CsAuSeS (Pmc21)

CsAuSeS was modelled from RbAuS2 (P4/mbm; itself a constructed crystal) by replacing Rb by Cs, then making a 2 + 2 superlattice of S and Se (100) planes (on the ordered crystal's own axes).

The geometry is from HSE06 (VASP, 450 eV cutoff) under symmetry constraints. Single-point runs followed with r2SCAN+D4 (VASP). Values from r2SCAN (VASP) and the machine-learned potential MACE-MPA-0 follow a separate relaxation.

Computing times, on virtual CPUs of a shared Intel Xeon server
Method | k-points | One run
HSE06 (VASP) | 4×2×2 | 5.1 min on 4 CPUs
r2SCAN (VASP) | 8×4×4 | 3.1 min on 2 CPUs
r2SCAN+D4 (VASP) | 8×4×4 | 8.5 min on 1 CPU
MS1 (VASP) | 8×4×4 | 6.1 min on 1 CPU
sX-LDA (VASP) | 4×2×2 | 3.1 min on 8 CPUs
MACE-MPA-0 | n/a | under 1 s on 1 CPU
One run is the wall time to compute the 8-atom cell from scratch, at fixed geometry with those k-points, plus any analysis of its bands, orbitals and charges, which differs between methods. Semilocal runs correct the energies, forces and stresses of HSE06 (VASP) for a coarse k-mesh, and a single run's time leaves them out.

The formation energy's elemental references include the S8 molecule. The HSE06 k-mesh is coarse, which can put its gap about 0.05 eV off.

The crystal is orthorhombic (Pmc21). Its primitive cell in fractional coordinates:
a, b, c = 3.664, 8.302, 8.34 Å; α, β, γ = 90°, 90°, 90°
Se 0.5 0.636 0.8576
Se 0.5 0.136 0.6424
S 0.5 0.3663 0.1269
S 0.5 0.8663 0.3731
Cs 0 0.0028 0.0207
Cs 0 0.5028 0.4793
Au 0 0.4948 0.997
Au 0 0.9948 0.503

At 0 K, MACE-MPA-0 finds no imaginary vibration in a supercell of 16 atoms.

Property | Method and value
Band gap (eV) | HSE06 gives 1.97, r2SCAN gives 1.18, r2SCAN+D4 gives 1.23
Formation energy (eV/atom) | HSE06 gives −0.633, r2SCAN gives −0.725, MACE-MPA-0 gives −0.608
Volume per atom (Å³) | HSE06 gives 31.71, r2SCAN gives 31.19, MACE-MPA-0 gives 33.47
Bulk modulus (GPa) | MACE-MPA-0 gives 19
Harmonic-mean electron mass (m_e) | r2SCAN gives 0.593

In HSE06 the gap is indirect.